Relaxed structures: F-43m GaSb(111)B on P63/mmc MoSe2(0001)

4 cells of GaSb(111)B on 7 of MoSe2(0001), with [10-1] along [5-4-10]; the film is strained by +1.4% and +1.4% in the plane and −0.6% along its normal. The learned potential PET-MAD placed the film on the substrate, for up to three pairs of terminations. DFT then relaxed up to 6 Å on each side of the interface, with the rest of the substrate held and the rest of the film rigid, and the same atoms of each slab alone.

The interface (28 Ga, 28 Mo, 28 Sb and 56 Se atoms), relaxed in r2SCAN+rVV10:
140
Lattice="-1.655 8.5995 0 -6.6199 -5.733 0 0 0 61.44" pbc="T T F"
Se -6.615 -1.911 6.793
Se -3.305 -1.911 6.793
Se -4.96 0.955 6.793
Se -1.65 0.955 6.793
Se -6.615 3.822 6.793
Se -3.305 3.822 6.793
Se -1.65 6.688 6.793
Mo -6.617 -3.823 8.448
Mo -4.962 -0.956 8.448
Mo -1.652 -0.956 8.448
Mo -6.617 1.91 8.448
Mo -3.307 1.91 8.448
Mo -4.962 4.777 8.448
Mo -1.652 4.777 8.448
Se -6.617 -1.912 10.097
Se -3.307 -1.912 10.097
Se -4.962 0.954 10.097
Se -1.653 0.954 10.097
Se -6.617 3.821 10.097
Se -3.308 3.821 10.097
Se -1.653 6.687 10.097
Se -6.62 -3.822 13.382
Se -4.965 -0.955 13.382
Se -1.655 -0.956 13.382
Se -6.62 1.911 13.382
Se -3.31 1.911 13.382
Se -4.965 4.777 13.382
Se -1.655 4.777 13.382
Mo -6.62 -1.911 15.041
Mo -3.31 -1.911 15.041
Mo -4.965 0.956 15.041
Mo -1.655 0.955 15.041
Mo -6.62 3.822 15.041
Mo -3.31 3.822 15.041
Mo -1.655 6.689 15.041
Se -6.62 -3.822 16.7
Se -4.965 -0.955 16.7
Se -1.655 -0.956 16.7
Se -6.62 1.911 16.7
Se -3.31 1.911 16.7
Se -4.965 4.777 16.7
Se -1.655 4.777 16.7
Se -6.62 -1.911 19.945
Se -3.31 -1.911 19.945
Se -4.965 0.956 19.945
Se -1.655 0.955 19.945
Se -6.62 3.822 19.945
Se -3.31 3.822 19.945
Se -1.655 6.689 19.945
Mo -6.62 -3.822 21.604
Mo -4.965 -0.955 21.604
Mo -1.655 -0.956 21.604
Mo -6.62 1.911 21.604
Mo -3.31 1.911 21.604
Mo -4.965 4.777 21.604
Mo -1.655 4.777 21.604
Se -6.62 -1.911 23.263
Se -3.31 -1.911 23.263
Se -4.965 0.956 23.263
Se -1.655 0.955 23.263
Se -6.62 3.822 23.263
Se -3.31 3.822 23.263
Se -1.655 6.689 23.263
Se -6.624 -3.841 26.51
Se -4.965 -0.975 26.515
Se -1.657 -0.98 26.511
Se -6.628 1.896 26.528
Se -3.311 1.881 26.504
Se -4.979 4.757 26.503
Se -1.67 4.765 26.5
Mo -3.324 3.795 28.149
Mo -6.644 -1.925 28.155
Mo -3.301 -1.943 28.167
Mo -4.961 0.937 28.168
Mo -1.655 0.928 28.168
Mo -6.626 3.818 28.176
Mo -1.671 6.66 28.176
Se -6.634 -3.823 29.824
Se -4.972 -0.987 29.81
Se -1.662 -0.979 29.841
Se -6.631 1.885 29.834
Se -3.302 1.895 29.825
Se -1.687 4.744 29.82
Se -4.96 4.75 29.831
Ga -5.842 0.394 32.042
Sb -3.545 -2.234 33.162
Sb -0.156 0.516 33.23
Sb -7.533 -0.855 33.719
Sb -4.315 1.894 33.665
Ga -3.588 4.506 34.103
Ga -5.855 -2.938 34.321
Ga -2.528 -0.069 34.341
Ga -6.888 1.673 34.539
Sb -3.43 4.336 36.869
Sb -5.918 -2.827 36.987
Sb -2.604 0.048 36.996
Sb -6.748 1.484 37.126
Ga -5.088 -0.43 37.849
Ga -1.778 2.437 37.849
Ga -5.915 3.87 37.849
Ga -2.605 6.736 37.849
Sb -5.088 -0.431 40.499
Sb -1.778 2.436 40.499
Sb -5.915 3.869 40.499
Sb -2.605 6.736 40.499
Ga -3.433 -2.341 41.355
Ga -0.123 0.526 41.355
Ga -4.26 1.959 41.355
Ga -0.95 4.825 41.355
Sb -3.433 -2.342 44.005
Sb -0.123 0.525 44.005
Sb -4.26 1.958 44.005
Sb -0.95 4.825 44.005
Ga -5.915 -2.819 44.861
Ga -2.605 0.048 44.861
Ga -6.743 1.481 44.861
Ga -3.433 4.348 44.861
Sb -5.915 -2.819 47.511
Sb -2.605 0.047 47.511
Sb -6.743 1.48 47.511
Sb -3.433 4.347 47.511
Ga -5.088 -0.43 48.367
Ga -1.778 2.437 48.367
Ga -5.915 3.87 48.367
Ga -2.605 6.736 48.367
Sb -5.093 -0.435 51.002
Sb -1.771 2.44 51.002
Sb -5.926 3.879 51.002
Sb -2.609 6.739 51.024
Ga -4.263 1.963 51.825
Ga -3.441 -2.338 51.923
Ga -0.125 0.531 51.924
Ga -0.951 4.826 51.924
Sb -4.265 1.956 54.513
Sb -6.645 -4.923 54.6
Sb -3.733 -2.398 54.599
Sb -7.379 -1.137 54.601
Ga -2.48 -0.1 54.638
Ga -6.936 1.441 54.642
Ga -3.375 4.527 54.643

The strained slab of F-43m GaSb(111)B alone (28 Ga and 28 Sb atoms), relaxed in r2SCAN+rVV10:
56
Lattice="-1.655 8.5995 0 -6.6199 -5.733 0 0 0 35.84" pbc="T T F"
Ga -6.762 1.441 6.61
Sb -3.452 -2.388 7.56
Sb -7.548 -0.836 8.092
Sb -0.081 0.412 8.055
Sb -4.37 1.897 8.05
Ga -5.772 -2.819 8.738
Ga -2.681 -0.161 8.75
Ga -3.551 4.437 8.738
Ga -6.745 1.477 9.261
Sb -5.942 -2.858 11.451
Sb -2.622 0.017 11.458
Sb -3.447 4.304 11.451
Sb -6.761 1.448 11.783
Ga -5.106 -0.462 12.384
Ga -1.796 2.404 12.384
Ga -5.933 3.837 12.384
Ga -2.623 6.704 12.384
Sb -5.105 -0.463 15.034
Sb -1.795 2.404 15.034
Sb -5.933 3.837 15.034
Sb -2.623 6.703 15.034
Ga -3.451 -2.373 15.89
Ga -0.141 0.493 15.89
Ga -4.278 1.927 15.89
Ga -0.968 4.793 15.89
Sb -3.45 -2.374 18.54
Sb -0.14 0.492 18.54
Sb -4.278 1.926 18.54
Sb -0.968 4.792 18.54
Ga -5.933 -2.851 19.396
Ga -2.623 0.016 19.396
Ga -6.76 1.449 19.396
Ga -3.451 4.315 19.396
Sb -5.933 -2.852 22.046
Sb -2.623 0.015 22.046
Sb -6.76 1.448 22.046
Sb -3.45 4.315 22.046
Ga -5.106 -0.462 22.902
Ga -1.796 2.404 22.902
Ga -5.933 3.837 22.902
Ga -2.623 6.704 22.902
Sb -5.111 -0.468 25.537
Sb -1.789 2.408 25.537
Sb -5.943 3.847 25.537
Sb -2.627 6.706 25.559
Ga -4.281 1.931 26.36
Ga -3.458 -2.371 26.458
Ga -0.143 0.499 26.459
Ga -0.968 4.793 26.459
Sb -4.282 1.923 29.048
Sb -6.663 -4.956 29.135
Sb -3.751 -2.43 29.134
Sb -7.396 -1.17 29.136
Ga -2.498 -0.132 29.173
Ga -6.954 1.409 29.177
Ga -3.393 4.495 29.178

The interface (28 Ga, 28 Mo, 28 Sb and 56 Se atoms), relaxed in r2SCAN+rVV10:
140
Lattice="-1.655 8.5995 0 -6.6199 -5.733 0 0 0 64" pbc="T T F"
Se -6.615 -1.911 6.618
Se -3.305 -1.911 6.618
Se -4.96 0.955 6.618
Se -1.65 0.955 6.618
Se -6.615 3.822 6.618
Se -3.305 3.822 6.618
Se -1.65 6.688 6.618
Mo -6.617 -3.823 8.272
Mo -4.962 -0.956 8.272
Mo -1.652 -0.956 8.272
Mo -6.617 1.91 8.272
Mo -3.307 1.91 8.272
Mo -4.962 4.777 8.272
Mo -1.652 4.777 8.272
Se -6.617 -1.912 9.921
Se -3.307 -1.912 9.921
Se -4.962 0.954 9.921
Se -1.653 0.954 9.921
Se -6.617 3.821 9.921
Se -3.308 3.821 9.921
Se -1.653 6.687 9.921
Se -6.62 -3.822 13.206
Se -4.965 -0.955 13.206
Se -1.655 -0.956 13.206
Se -6.62 1.911 13.206
Se -3.31 1.911 13.206
Se -4.965 4.777 13.206
Se -1.655 4.777 13.206
Mo -6.62 -1.911 14.865
Mo -3.31 -1.911 14.865
Mo -4.965 0.956 14.865
Mo -1.655 0.955 14.865
Mo -6.62 3.822 14.865
Mo -3.31 3.822 14.865
Mo -1.655 6.689 14.865
Se -6.62 -3.822 16.525
Se -4.965 -0.955 16.525
Se -1.655 -0.956 16.525
Se -6.62 1.911 16.525
Se -3.31 1.911 16.525
Se -4.965 4.777 16.525
Se -1.655 4.777 16.525
Se -6.62 -1.911 19.769
Se -3.31 -1.911 19.769
Se -4.965 0.956 19.769
Se -1.655 0.955 19.769
Se -6.62 3.822 19.769
Se -3.31 3.822 19.769
Se -1.655 6.689 19.769
Mo -6.62 -3.822 21.428
Mo -4.965 -0.955 21.428
Mo -1.655 -0.956 21.428
Mo -6.62 1.911 21.428
Mo -3.31 1.911 21.428
Mo -4.965 4.777 21.428
Mo -1.655 4.777 21.428
Se -6.62 -1.911 23.088
Se -3.31 -1.911 23.088
Se -4.965 0.956 23.088
Se -1.655 0.955 23.088
Se -6.62 3.822 23.088
Se -3.31 3.822 23.088
Se -1.655 6.689 23.088
Se -6.635 -3.827 26.323
Se -4.983 -0.957 26.325
Se -1.675 -0.966 26.324
Se -6.639 1.904 26.324
Se -3.322 1.902 26.325
Se -4.98 4.767 26.323
Se -1.671 4.77 26.325
Mo -6.636 -1.915 27.981
Mo -3.332 -1.923 27.98
Mo -1.667 0.943 27.981
Mo -4.981 0.954 27.982
Mo -6.637 3.814 27.979
Mo -3.322 3.811 27.98
Mo -1.676 6.678 27.98
Se -6.632 -3.825 29.634
Se -4.983 -0.954 29.635
Se -1.679 -0.97 29.634
Se -6.645 1.906 29.634
Se -3.317 1.901 29.637
Se -4.979 4.763 29.632
Se -1.671 4.77 29.643
Sb -4.146 -2.323 32.942
Sb -0.948 0.42 32.934
Sb -4.949 1.808 32.936
Ga -6.215 -3.407 34.119
Ga -3.343 -0.021 34.087
Ga -7.258 2.06 34.133
Ga -4.838 4.141 34.117
Sb -6.673 -2.865 36.672
Sb -3.346 -0.018 36.706
Sb -7.498 1.38 36.678
Sb -4.148 4.283 36.672
Ga -5.809 -0.493 37.534
Ga -2.523 2.355 37.533
Ga -6.658 3.8 37.519
Ga -3.363 6.682 37.533
Sb -5.825 -0.483 40.184
Sb -2.515 2.383 40.184
Sb -6.652 3.816 40.184
Sb -3.342 6.683 40.184
Ga -4.17 -2.394 41.04
Ga -0.86 0.473 41.04
Ga -4.997 1.906 41.04
Ga -1.687 4.773 41.04
Sb -4.17 -2.394 43.69
Sb -0.86 0.472 43.69
Sb -4.997 1.905 43.69
Sb -1.687 4.772 43.69
Ga -6.652 -2.871 44.546
Ga -3.342 -0.005 44.546
Ga -7.48 1.428 44.546
Ga -4.17 4.295 44.546
Sb -6.652 -2.872 47.196
Sb -3.342 -0.006 47.196
Sb -7.479 1.428 47.196
Sb -4.17 4.294 47.196
Ga -5.825 -0.483 48.052
Ga -2.515 2.384 48.052
Ga -6.652 3.817 48.052
Ga -3.342 6.684 48.052
Sb -5.825 -0.483 50.702
Sb -2.515 2.383 50.702
Sb -6.652 3.816 50.702
Sb -3.342 6.683 50.702
Ga -0.855 0.468 51.305
Ga -5.001 1.893 51.58
Ga -1.674 4.776 51.578
Ga -4.189 -2.371 51.735
Sb -0.806 0.404 53.88
Sb -4.867 1.859 54.294
Sb -1.665 4.627 54.289
Ga -7.441 1.373 54.479
Sb -4.324 -2.22 54.576
Ga -4.271 4.408 54.639
Ga -6.875 -3.223 55.389
Ga -2.969 0.175 55.401
Sb -1.675 1.426 57.373

The strained slab of F-43m GaSb(111)B alone (28 Ga and 28 Sb atoms), relaxed in r2SCAN+rVV10:
56
Lattice="-1.655 8.5995 0 -6.6199 -5.733 0 0 0 38.4" pbc="T T F"
Sb -4.157 -2.334 6.993
Sb -0.96 0.417 6.994
Sb -4.97 1.805 6.995
Ga -6.255 -3.382 8.178
Ga -3.359 -0.029 8.159
Ga -7.291 2.001 8.187
Ga -4.813 4.144 8.178
Sb -6.691 -2.87 10.749
Sb -4.151 4.276 10.748
Sb -3.359 -0.03 10.78
Sb -7.509 1.367 10.755
Ga -5.817 -0.504 11.615
Ga -2.537 2.338 11.613
Ga -6.668 3.792 11.584
Ga -3.375 6.676 11.614
Sb -5.84 -0.506 14.266
Sb -2.53 2.36 14.266
Sb -6.668 3.793 14.266
Sb -3.358 6.66 14.266
Ga -4.186 -2.417 15.122
Ga -0.876 0.45 15.122
Ga -5.013 1.883 15.122
Ga -1.703 4.75 15.122
Sb -4.185 -2.417 17.772
Sb -0.875 0.449 17.772
Sb -5.013 1.882 17.772
Sb -1.703 4.749 17.772
Ga -6.668 -2.894 18.628
Ga -3.358 -0.028 18.628
Ga -7.495 1.405 18.628
Ga -4.186 4.272 18.628
Sb -6.668 -2.895 21.278
Sb -3.358 -0.029 21.278
Sb -7.495 1.405 21.278
Sb -4.185 4.271 21.278
Ga -5.84 -0.506 22.134
Ga -2.531 2.361 22.134
Ga -6.668 3.794 22.134
Ga -3.358 6.66 22.134
Sb -5.84 -0.506 24.784
Sb -2.53 2.36 24.784
Sb -6.668 3.793 24.784
Sb -3.358 6.66 24.784
Ga -0.87 0.445 25.387
Ga -5.016 1.87 25.662
Ga -1.689 4.753 25.66
Ga -4.205 -2.394 25.817
Sb -0.822 0.381 27.962
Sb -4.883 1.836 28.376
Sb -1.681 4.604 28.371
Ga -7.457 1.35 28.561
Sb -4.34 -2.243 28.658
Ga -4.287 4.385 28.721
Ga -6.89 -3.246 29.471
Ga -2.985 0.152 29.483
Sb -1.69 1.403 31.455
